Relaxed structures from a DFT study of these cases:
- Ti on In's site with added H near the interface of amorphous HfO2 on amorphous In3GaZn2O8
- Ti on In's site near the interface of amorphous HfO2 on amorphous In3GaZn2O8

They can include metastable forms and reference structures, such as a clean host or a free molecule. Learned potentials proposed many of the starting structures, and made any amorphous part.

A periodic cell (Ga10Hf40In29O160TiZn20, net moment 1 μB), relaxed in r2SCAN:
260
Lattice="11 0 0 0 11 0 0 0 26.6804" pbc="T T T"
O 4.339 5.751 0.324
In 1.72 9.253 0.265
O 5.058 0.025 0.501
Ga 0.825 4.093 0.749
O 3.478 8.27 0.712
O 10.489 5.395 0.904
In 9.617 1.846 0.96
Zn 5.057 1.889 1.089
O 0.411 7.777 1.116
O 7.002 5.311 1.421
Zn 6.895 7.396 1.416
O 7.399 9.674 1.466
O 8.845 7.352 1.553
In 9.592 9.397 1.795
O 0.568 2.614 1.905
O 0.677 10.223 1.88
In 1.869 0.965 1.97
O 1.935 5.067 1.976
In 4.855 9.523 1.953
In 3.655 6.519 2.115
Zn 7.211 0.435 2.28
O 3.557 2.174 2.413
In 8.876 5.278 2.35
Ga 0.728 6.465 2.416
O 9.216 0.413 2.478
O 6.425 2.289 2.497
Zn 5.922 4.133 2.457
O 5.388 7.625 2.749
O 9.133 3.212 2.77
O 3.112 10.424 2.914
Zn 3.017 3.814 3.296
O 2.108 7.362 3.294
O 4.595 5.032 3.465
O 5.765 10.732 3.526
O 10.494 5.937 3.669
In 1.506 9.272 3.686
Zn 4.218 0.873 3.826
O 10.243 9.089 3.888
Zn 7.731 2.462 3.973
In 10.978 3.386 3.998
O 0.662 1.282 4.273
O 7.873 5.627 4.256
In 9.922 0.125 4.524
In 5.774 6.586 4.661
In 9.237 7.387 4.702
O 1.841 3.971 4.784
O 7.988 0.721 4.95
O 7.279 8.107 4.894
In 6.627 9.964 5.295
O 3.475 1.359 5.489
O 3.826 6.926 5.627
O 7.026 3.128 5.694
O 9.779 3.689 5.663
O 1.835 9.379 5.739
Ga 8.081 4.672 5.884
In 1.521 1.111 6.226
In 2.579 5.299 6.203
O 4.741 9.733 6.33
O 6.303 5.544 6.401
Ga 3.343 8.495 6.443
O 10.641 0.004 6.542
O 9.91 7.914 6.604
Zn 5.461 3.639 6.842
Ga 4.252 0.438 6.89
In 7.607 1.454 6.96
Zn 0.344 9.151 7.01
O 7.417 10.379 7.197
O 5.539 1.623 7.425
O 3.801 4.274 7.502
O 8.798 5.286 7.522
O 1.003 5.516 7.51
In 10.579 3.953 7.68
O 2.742 0.286 7.928
O 0.84 2.212 7.944
Ga 9.171 7.012 7.982
O 9.056 2.35 8.099
O 2.785 8.09 8.149
Zn 6.318 6.098 8.216
In 10.297 0.595 8.549
O 7.527 7.518 8.798
O 6.263 4.213 8.904
O 0.484 9.713 8.933
Zn 1.532 6.709 8.971
In 6.97 9.619 9.037
Zn 5.393 1.297 9.405
Zn 2.144 1.837 9.356
O 10.469 7.062 9.353
In 2.685 9.715 9.493
In 4.249 4.435 9.556
O 4.996 10.361 9.622
O 7.248 1.316 9.724
O 8.966 10.08 9.654
In 7.984 3.403 9.762
O 10.028 4.246 9.83
O 3.962 2.408 9.905
O 5.08 6.658 9.964
Ga 10.306 8.852 10.181
O 2.7 5.633 10.281
O 10.394 1.146 10.531
O 1.856 7.909 10.725
O 2.382 0.318 10.797
Ga 9.776 5.897 10.805
In 6.954 7.092 11.057
In 8.442 0.578 11.242
O 1.634 2.881 11.176
O 7.962 5.278 11.191
Ti 3.714 7.146 11.212
O 6.808 9.168 11.201
O 9.117 7.655 11.317
In 10.59 2.984 11.588
O 3.885 8.906 11.577
Ga 5.276 10.129 11.581
Zn 0.752 0.319 11.792
O 8.494 2.699 11.795
In 3.582 1.863 11.947
O 10.857 9.553 11.929
O 4.04 4.004 12.129
In 2.02 4.711 12.096
O 10.886 5.255 12.179
O 5.503 0.889 12.251
O 5.315 6.744 12.543
In 1.34 8.253 12.747
Zn 8.002 4.206 12.912
O 2.721 6.559 13.039
O 10.851 1.43 13.132
In 9.127 8.78 13.087
O 8.189 10.725 13.098
Ga 4.923 5.082 13.29
O 2.648 0.98 13.601
O 5.246 9.858 13.687
O 6.364 4.113 13.831
O 10.71 7.484 13.846
O 1.199 3.894 13.95
O 7.708 7.644 14.019
Zn 5.856 8.031 13.984
Hf 6.367 0.442 14.266
Zn 3.4 10.346 14.344
O 9.177 4.561 14.41
Hf 10.945 5.552 14.366
Zn 9.753 0.667 14.632
O 2.28 8.73 14.579
Hf 1.168 1.982 14.688
O 4.28 5.294 15.031
O 5.194 1.929 15.119
O 8.067 0.452 15.437
Hf 3.148 7.013 15.367
O 0.468 10.899 15.371
O 10.408 2.39 15.639
Zn 8.261 6.706 15.563
O 4.911 7.976 15.682
Hf 5.791 3.906 15.804
O 1.472 5.931 15.769
O 2.441 2.336 16.231
O 9.985 5.948 16.236
O 5.832 10.758 16.186
O 3.105 10.682 16.287
O 7.462 2.821 16.402
Hf 9.255 3.841 16.426
O 6.91 5.475 16.39
Hf 1.347 9.736 16.703
Hf 4.317 1.182 16.863
O 7.656 7.962 17.035
O 2.486 7.83 17.241
Hf 5.825 8.942 17.215
Hf 7.792 0.939 17.353
O 4.592 3.417 17.357
O 10.798 8.286 17.376
O 0.157 4.115 17.558
Hf 0.641 6.403 17.622
O 9.486 10.703 17.677
Hf 2.05 3.32 17.903
O 9.252 2.108 18.237
O 8.641 4.671 18.195
O 5.935 1.286 18.318
Hf 9.049 8.821 18.342
Hf 7.087 6.028 18.353
O 5.317 7.406 18.441
O 4.496 9.923 18.524
O 7.228 10.041 18.528
O 1.284 10.683 18.477
O 3.358 1.863 18.68
O 2.187 5.204 18.689
O 0.9 2.159 19.12
Hf 10.489 0.588 19.24
O 5.982 4.814 19.323
Hf 10.069 3.705 19.424
Hf 3.631 8.175 19.41
Hf 5.232 3.005 19.453
O 10.693 5.895 19.48
O 8.35 7.207 19.489
O 1.521 7.751 19.748
O 10.018 9.498 20.003
Hf 5.902 10.722 20.044
Hf 2.499 0.695 20.117
O 6.834 2.447 20.495
Hf 1.541 5.803 20.626
O 3.644 6.575 20.646
O 4.52 1.059 20.735
O 9.825 1.972 20.699
O 8.713 4.521 20.705
O 2.724 9.738 20.752
O 5.08 9.049 20.909
O 0.63 0.205 21.011
O 0.488 4.021 21.029
O 4.282 3.705 21.136
Hf 9.305 6.36 21.14
Hf 0.709 9.091 21.2
O 7.334 10.669 21.386
O 2.293 1.951 21.726
O 0.112 6.998 21.865
Hf 7.507 3.493 21.986
Hf 0.305 2.17 22.095
O 8.04 7.622 22.084
Hf 4.403 5.508 22.227
O 6.418 5.208 22.375
O 2.262 5.654 22.524
Hf 3.907 9.152 22.613
Hf 4.153 2.17 22.661
Hf 8.219 9.535 22.662
O 1.97 8.576 22.826
O 10.234 9.407 22.796
O 4.189 0.054 23.114
O 8.867 5.372 23.061
O 6.196 2.372 23.236
O 8.917 2.62 23.263
O 4.809 7.378 23.265
O 4.037 4.067 23.625
O 0.598 0.694 23.72
O 0.443 3.277 23.813
Hf 7.266 6.595 23.799
Hf 1.353 6.875 23.827
O 8.623 10.93 24.239
O 7.281 8.657 24.253
Hf 9.724 4.225 24.547
O 3.216 1.858 24.561
Hf 7.531 1.71 24.668
Hf 10.512 10.26 24.696
O 3.759 9.211 24.849
O 6.135 0.199 24.908
O 10.938 5.918 24.903
O 5.762 5.801 24.993
O 2.808 6.311 25.039
O 0.587 8.512 25.234
Hf 4.125 0.137 25.265
Hf 1.168 1.908 25.271
O 8.032 3.523 25.465
O 8.417 6.258 25.47
Hf 3.856 4.319 25.601
Hf 4.492 7.388 25.595
Hf 7.282 9.905 26.071
O 10.838 0.581 26.195
O 10.591 3.132 26.189
O 9.286 9.16 26.206
O 5.29 3.152 26.346
O 2.162 3.521 26.285
Zn 6.755 4.686 26.305
Hf 10.03 7.122 26.357
O 2.376 0.318 26.493
O 6.053 8.294 26.537
O 7.934 0.974 26.621

A periodic cell (Ga10Hf40In29O160TiZn20, charge -1), relaxed in r2SCAN:
260
Lattice="11 0 0 0 11 0 0 0 26.6804" pbc="T T T"
O 4.33 5.741 0.313
In 1.719 9.251 0.268
O 5.057 0.01 0.485
Ga 0.815 4.091 0.742
O 3.48 8.262 0.7
O 10.467 5.381 0.877
In 9.604 1.844 0.957
Zn 5.05 1.877 1.087
O 0.42 7.754 1.098
O 6.992 5.305 1.41
Zn 6.891 7.391 1.409
O 8.842 7.347 1.53
O 7.39 9.671 1.456
In 9.585 9.389 1.795
O 0.548 2.611 1.885
O 0.67 10.207 1.871
In 1.842 0.963 2.008
O 1.926 5.061 1.968
In 4.847 9.52 1.954
In 3.655 6.508 2.111
Zn 7.212 0.418 2.31
In 8.868 5.275 2.341
O 3.547 2.169 2.404
Ga 0.731 6.461 2.417
O 9.214 0.405 2.468
O 6.417 2.275 2.489
Zn 5.927 4.123 2.467
O 5.387 7.619 2.734
O 9.119 3.207 2.758
O 3.107 10.418 2.911
Zn 3.014 3.805 3.304
O 2.112 7.358 3.288
O 4.589 5.025 3.458
O 5.76 10.718 3.528
O 10.492 5.92 3.658
In 1.503 9.266 3.696
Zn 4.222 0.874 3.818
O 10.241 9.076 3.881
Zn 7.727 2.46 3.969
In 10.964 3.394 3.994
O 0.67 1.28 4.245
O 7.863 5.62 4.245
In 9.925 0.117 4.521
In 5.769 6.584 4.657
In 9.238 7.38 4.712
O 1.833 3.957 4.792
O 7.986 0.717 4.943
O 7.275 8.097 4.902
In 6.631 9.957 5.305
O 3.482 1.372 5.479
O 3.828 6.924 5.624
O 7.017 3.127 5.686
O 9.772 3.698 5.668
O 1.843 9.371 5.745
Ga 8.074 4.673 5.879
In 1.52 1.156 6.215
In 2.567 5.304 6.2
O 4.744 9.735 6.343
O 6.296 5.533 6.397
Ga 3.35 8.491 6.446
O 10.655 0.023 6.537
O 9.915 7.928 6.612
Zn 5.445 3.638 6.825
Ga 4.25 0.446 6.879
In 7.606 1.459 6.953
Zn 0.351 9.167 7.008
O 7.423 10.384 7.207
O 5.536 1.629 7.43
O 3.785 4.264 7.497
O 8.786 5.3 7.525
O 1 5.526 7.52
In 10.572 3.965 7.685
O 2.743 0.308 7.925
O 0.836 2.228 7.952
Ga 9.182 7.021 7.989
O 9.045 2.36 8.109
Zn 6.354 6.097 8.205
O 2.793 8.092 8.155
In 10.293 0.604 8.545
O 7.534 7.523 8.812
O 6.255 4.239 8.923
O 0.485 9.723 8.938
Zn 1.541 6.72 8.976
In 6.964 9.622 9.043
Zn 5.381 1.292 9.4
Zn 2.149 1.849 9.353
O 10.477 7.07 9.367
In 4.239 4.446 9.542
In 2.682 9.731 9.478
O 4.978 10.355 9.645
O 7.233 1.323 9.74
O 8.963 10.085 9.662
In 7.974 3.406 9.769
O 10.024 4.255 9.839
O 3.963 2.418 9.914
O 5.07 6.715 9.979
Ga 10.305 8.861 10.184
O 2.707 5.641 10.302
O 10.39 1.151 10.532
O 1.881 7.926 10.728
O 2.386 0.325 10.8
Ga 9.778 5.905 10.814
In 6.957 7.101 11.06
In 8.438 0.58 11.243
O 1.634 2.888 11.186
O 7.963 5.286 11.206
Ti 3.725 7.168 11.223
O 6.808 9.18 11.218
O 9.119 7.662 11.327
In 10.589 2.989 11.581
Ga 5.27 10.133 11.592
O 3.878 8.916 11.67
Zn 0.75 0.325 11.783
O 8.494 2.701 11.806
O 10.864 9.557 11.934
In 3.58 1.865 11.951
In 2.024 4.718 12.108
O 4.034 3.997 12.158
O 10.889 5.263 12.191
O 5.5 0.89 12.271
O 5.322 6.736 12.559
In 1.358 8.271 12.753
Zn 8.01 4.213 12.917
O 10.861 1.436 13.132
O 2.711 6.564 13.078
In 9.136 8.786 13.094
O 8.204 10.736 13.11
Ga 4.932 5.076 13.298
O 2.653 0.981 13.612
O 5.267 9.864 13.723
O 6.373 4.107 13.842
O 10.724 7.495 13.856
O 1.204 3.902 13.966
O 7.718 7.65 14.03
Zn 5.864 8.03 13.987
Hf 6.377 0.449 14.27
Zn 3.412 10.346 14.343
O 9.182 4.576 14.418
Hf 10.955 5.563 14.372
Zn 9.755 0.668 14.618
O 2.277 8.741 14.606
Hf 1.171 1.986 14.687
O 4.287 5.29 15.042
O 5.197 1.932 15.129
O 8.076 0.457 15.444
Hf 3.153 7.007 15.363
O 0.468 10.903 15.375
O 10.408 2.39 15.638
Zn 8.271 6.702 15.564
O 4.914 7.974 15.686
Hf 5.795 3.905 15.81
O 1.48 5.933 15.784
O 2.443 2.336 16.234
O 9.994 5.953 16.245
O 5.849 10.769 16.204
O 3.115 10.685 16.29
O 7.466 2.823 16.409
Hf 9.263 3.841 16.425
O 6.912 5.478 16.391
Hf 1.357 9.735 16.69
Hf 4.323 1.183 16.868
O 7.659 7.962 17.035
Hf 5.829 8.943 17.214
O 2.5 7.829 17.256
Hf 7.793 0.936 17.355
O 4.592 3.418 17.363
O 10.805 8.29 17.375
O 0.161 4.112 17.56
Hf 0.649 6.408 17.632
O 9.486 10.701 17.678
Hf 2.054 3.319 17.904
O 9.257 2.105 18.238
O 8.643 4.669 18.194
O 5.938 1.287 18.327
Hf 9.053 8.819 18.339
Hf 7.091 6.028 18.353
O 5.323 7.407 18.443
O 4.498 9.922 18.523
O 7.232 10.038 18.533
O 1.289 10.68 18.473
O 3.361 1.861 18.682
O 2.191 5.202 18.692
O 0.905 2.155 19.118
Hf 10.495 0.584 19.235
O 5.981 4.817 19.321
Hf 10.072 3.7 19.422
Hf 3.623 8.171 19.395
Hf 5.235 3.006 19.456
O 10.693 5.889 19.479
O 8.357 7.205 19.486
O 1.512 7.743 19.74
O 10.018 9.496 20
Hf 5.903 10.719 20.045
Hf 2.502 0.689 20.114
O 6.837 2.457 20.496
Hf 1.54 5.797 20.627
O 3.64 6.58 20.644
O 4.523 1.058 20.735
O 9.83 1.965 20.696
O 8.713 4.516 20.697
O 2.726 9.729 20.74
O 5.085 9.05 20.909
O 0.635 0.197 21.008
O 0.489 4.017 21.026
O 4.274 3.706 21.129
Hf 9.306 6.353 21.14
Hf 0.709 9.086 21.196
O 7.34 10.674 21.381
O 2.292 1.946 21.72
O 0.112 6.993 21.862
Hf 7.51 3.499 21.991
Hf 0.306 2.163 22.097
O 8.041 7.617 22.077
Hf 4.4 5.509 22.224
O 6.413 5.209 22.366
O 2.26 5.652 22.52
Hf 3.909 9.146 22.607
Hf 4.151 2.168 22.658
Hf 8.223 9.531 22.653
O 1.971 8.572 22.817
O 10.238 9.4 22.788
O 8.859 5.36 23.049
O 4.179 0.051 23.105
O 6.193 2.371 23.226
O 8.921 2.614 23.256
O 4.812 7.373 23.257
O 4.035 4.066 23.617
O 0.596 0.691 23.715
O 0.445 3.275 23.805
Hf 7.26 6.594 23.796
Hf 1.35 6.875 23.826
O 7.279 8.657 24.237
O 8.625 10.927 24.221
Hf 9.723 4.219 24.544
O 3.216 1.859 24.555
Hf 7.53 1.701 24.658
Hf 10.508 10.253 24.695
O 3.764 9.204 24.837
O 6.131 0.194 24.89
O 10.934 5.913 24.889
O 5.758 5.793 24.986
O 2.806 6.307 25.027
O 0.588 8.508 25.225
Hf 4.119 0.132 25.26
Hf 1.165 1.897 25.275
O 8.02 3.523 25.445
O 8.416 6.256 25.452
Hf 3.849 4.309 25.595
Hf 4.489 7.381 25.595
Hf 7.276 9.905 26.066
O 10.832 0.57 26.188
O 10.58 3.118 26.171
O 9.28 9.155 26.191
O 5.28 3.137 26.333
O 2.148 3.524 26.27
Zn 6.742 4.671 26.302
Hf 10.026 7.118 26.35
O 2.37 0.314 26.477
O 6.061 8.279 26.515
O 7.933 0.97 26.598

A periodic cell (Ga10Hf40In29O160TiZn20, charge +1), relaxed in r2SCAN:
260
Lattice="11 0 0 0 11 0 0 0 26.6804" pbc="T T T"
O 4.355 5.745 0.33
In 1.733 9.249 0.259
O 5.086 0.009 0.497
Ga 0.842 4.09 0.743
O 3.486 8.264 0.725
O 10.521 5.406 0.918
In 9.634 1.834 0.958
Zn 5.12 1.875 1.067
O 0.409 7.796 1.131
O 7.016 5.295 1.436
Zn 6.914 7.379 1.409
O 7.417 9.672 1.484
O 8.858 7.348 1.561
In 9.618 9.393 1.802
In 1.913 0.959 1.938
O 0.606 2.612 1.912
In 4.892 9.511 1.949
O 0.712 10.227 1.894
O 1.954 5.063 1.977
In 3.676 6.515 2.116
Zn 7.247 0.417 2.323
In 8.902 5.284 2.349
O 3.599 2.165 2.384
Ga 0.748 6.467 2.409
O 9.253 0.407 2.493
O 6.443 2.269 2.524
Zn 5.944 4.113 2.476
O 9.161 3.211 2.753
O 5.412 7.616 2.763
O 3.153 10.424 2.905
Zn 3.04 3.799 3.251
O 2.132 7.353 3.3
O 4.612 5.026 3.471
O 5.8 10.704 3.557
O 10.53 5.936 3.679
In 1.55 9.272 3.68
Zn 4.266 0.875 3.799
O 10.28 9.085 3.892
Zn 7.787 2.452 3.975
In 0.009 3.375 3.973
O 7.919 5.643 4.239
O 0.683 1.276 4.278
In 9.97 0.102 4.552
In 5.821 6.588 4.644
In 9.304 7.379 4.744
O 1.887 3.914 4.768
O 8.041 0.702 4.949
O 7.339 8.098 4.923
In 6.673 9.95 5.324
O 3.526 1.362 5.463
O 9.8 3.651 5.626
O 7.068 3.111 5.678
O 3.873 6.918 5.659
O 1.895 9.384 5.726
Ga 8.109 4.665 5.851
In 1.572 1.174 6.207
In 2.666 5.239 6.16
O 6.339 5.501 6.34
O 4.778 9.719 6.357
Ga 3.374 8.488 6.452
O 10.733 0.005 6.568
O 10.034 7.967 6.608
Ga 4.311 0.448 6.862
Zn 5.512 3.631 6.92
In 7.647 1.465 6.958
Zn 0.472 9.178 7.095
O 7.48 10.394 7.199
O 5.585 1.615 7.419
O 8.889 5.38 7.413
O 1.049 5.473 7.411
In 10.576 3.97 7.646
O 3.817 4.283 7.556
O 2.801 0.362 7.899
O 0.88 2.266 7.909
Ga 9.266 7.087 7.994
O 9.107 2.353 8.079
Zn 6.404 6.118 8.111
O 2.696 8.172 8.159
In 10.348 0.601 8.556
O 7.624 7.576 8.737
O 6.352 4.096 8.802
Zn 1.526 6.695 8.8
In 7.095 9.658 9.073
O 0.602 9.767 9.05
Zn 2.192 1.987 9.31
O 10.608 7.094 9.34
Zn 5.457 1.413 9.428
In 2.826 9.872 9.443
In 4.332 4.598 9.602
O 5.205 6.48 9.596
O 5.109 10.444 9.59
O 7.317 1.276 9.732
In 8.017 3.389 9.75
O 9.074 10.108 9.673
O 10.001 4.328 9.799
O 3.998 2.542 9.886
Ga 10.47 8.881 10.342
O 2.591 6.032 10.406
O 10.443 1.303 10.483
O 2.379 0.459 10.752
Ga 9.752 5.975 10.792
In 6.676 6.988 10.951
O 1.611 2.992 11.156
O 7.932 5.354 11.207
O 9.191 7.711 11.235
O 6.771 9.054 11.246
In 8.579 0.625 11.262
O 3.772 8.996 11.267
O 1.298 8.2 11.49
Ga 5.25 10.127 11.543
In 10.561 3.103 11.598
Ti 2.934 7.434 11.649
Zn 0.752 0.465 11.741
O 8.488 2.754 11.787
In 3.563 1.932 11.92
O 3.979 4.096 12.075
In 1.969 4.789 12.098
O 10.433 9.938 12.054
O 5.404 0.909 12.217
O 10.828 5.292 12.188
O 5.033 6.825 12.465
Zn 7.995 4.275 12.909
In 8.641 8.804 12.883
O 7.906 10.794 13.014
O 10.827 1.519 13.158
Ga 4.877 5.157 13.252
O 2.49 6.57 13.296
In 0.694 9.002 13.46
O 2.57 1.031 13.583
O 5.122 9.861 13.603
O 6.33 4.197 13.775
O 10.312 7.566 13.946
Zn 5.652 8.01 13.945
O 1.193 4.018 13.962
O 7.479 7.551 13.971
Hf 6.291 0.449 14.223
O 9.239 4.487 14.395
Hf 10.871 5.694 14.36
Zn 3.378 10.433 14.391
Hf 1.176 2.184 14.623
Zn 9.782 0.63 14.704
O 2.325 8.765 14.703
O 4.243 5.283 15.015
O 5.157 1.971 15.074
O 0.268 10.371 15.142
O 8.024 0.426 15.402
Hf 3.092 6.966 15.383
Zn 8.209 6.771 15.539
O 10.476 2.273 15.713
O 4.834 7.977 15.696
Hf 5.791 3.928 15.76
O 1.373 5.985 15.81
O 5.721 10.749 16.123
O 2.426 2.447 16.206
O 9.9 5.942 16.246
O 7.471 2.821 16.337
O 2.956 10.82 16.291
Hf 9.27 3.818 16.419
O 6.876 5.495 16.378
Hf 4.289 1.242 16.838
Hf 1.339 9.65 16.755
O 7.618 7.984 17.02
Hf 5.779 8.947 17.198
Hf 7.773 0.942 17.32
O 4.633 3.418 17.338
O 2.434 7.875 17.289
O 10.746 8.263 17.426
O 0.11 4.117 17.567
Hf 0.554 6.389 17.668
O 9.47 10.705 17.655
Hf 1.996 3.328 17.92
O 9.214 2.102 18.233
O 8.599 4.643 18.175
O 5.914 1.29 18.284
Hf 7.057 6.024 18.341
Hf 8.996 8.832 18.348
O 5.282 7.408 18.428
O 4.454 9.923 18.508
O 7.192 10.062 18.498
O 1.237 10.67 18.483
O 3.328 1.889 18.666
O 2.141 5.21 18.69
O 0.861 2.147 19.119
Hf 10.447 0.578 19.245
O 5.959 4.826 19.34
Hf 5.219 3.01 19.438
Hf 10.014 3.695 19.437
Hf 3.6 8.172 19.411
O 10.644 5.875 19.506
O 8.32 7.203 19.48
O 1.479 7.742 19.768
O 9.974 9.51 20.009
Hf 5.872 10.722 20.029
Hf 2.47 0.695 20.102
O 6.811 2.435 20.486
Hf 1.51 5.8 20.648
O 3.613 6.569 20.646
O 4.492 1.056 20.716
O 9.786 1.968 20.704
O 8.672 4.527 20.709
O 2.693 9.739 20.748
O 5.049 9.046 20.894
O 0.604 0.206 21.012
O 0.461 4.008 21.031
O 4.27 3.7 21.132
Hf 9.272 6.364 21.15
Hf 0.679 9.091 21.206
O 7.299 10.656 21.379
O 2.274 1.944 21.719
O 0.086 6.99 21.879
Hf 7.477 3.479 21.984
Hf 0.284 2.163 22.09
O 8.011 7.632 22.088
Hf 4.394 5.503 22.217
O 6.407 5.205 22.384
O 2.249 5.647 22.535
Hf 4.136 2.165 22.649
Hf 3.889 9.147 22.605
Hf 8.193 9.545 22.671
O 1.95 8.574 22.827
O 10.21 9.405 22.804
O 4.188 0.046 23.108
O 8.861 5.384 23.072
O 6.181 2.365 23.24
O 8.899 2.625 23.264
O 4.793 7.377 23.264
O 4.03 4.066 23.622
O 0.59 0.688 23.722
O 0.433 3.268 23.814
Hf 7.26 6.597 23.804
Hf 1.35 6.873 23.837
O 8.615 10.938 24.249
O 7.268 8.66 24.27
Hf 9.721 4.224 24.544
O 3.21 1.849 24.553
Hf 7.522 1.719 24.677
Hf 10.502 10.259 24.698
O 6.136 0.201 24.91
O 10.934 5.915 24.912
O 3.748 9.209 24.855
O 5.76 5.804 24.998
O 2.806 6.314 25.056
O 0.582 8.51 25.243
Hf 4.131 0.134 25.254
Hf 1.17 1.909 25.262
O 8.042 3.526 25.478
O 8.41 6.27 25.488
Hf 3.87 4.317 25.599
Hf 4.492 7.389 25.595
Hf 7.279 9.913 26.088
O 10.851 0.579 26.204
O 10.6 3.136 26.201
O 9.286 9.166 26.22
O 5.311 3.144 26.331
O 2.176 3.514 26.283
Zn 6.765 4.697 26.31
Hf 10.032 7.126 26.359
O 2.392 0.312 26.497
O 7.935 0.978 26.634
O 6.046 8.299 26.567
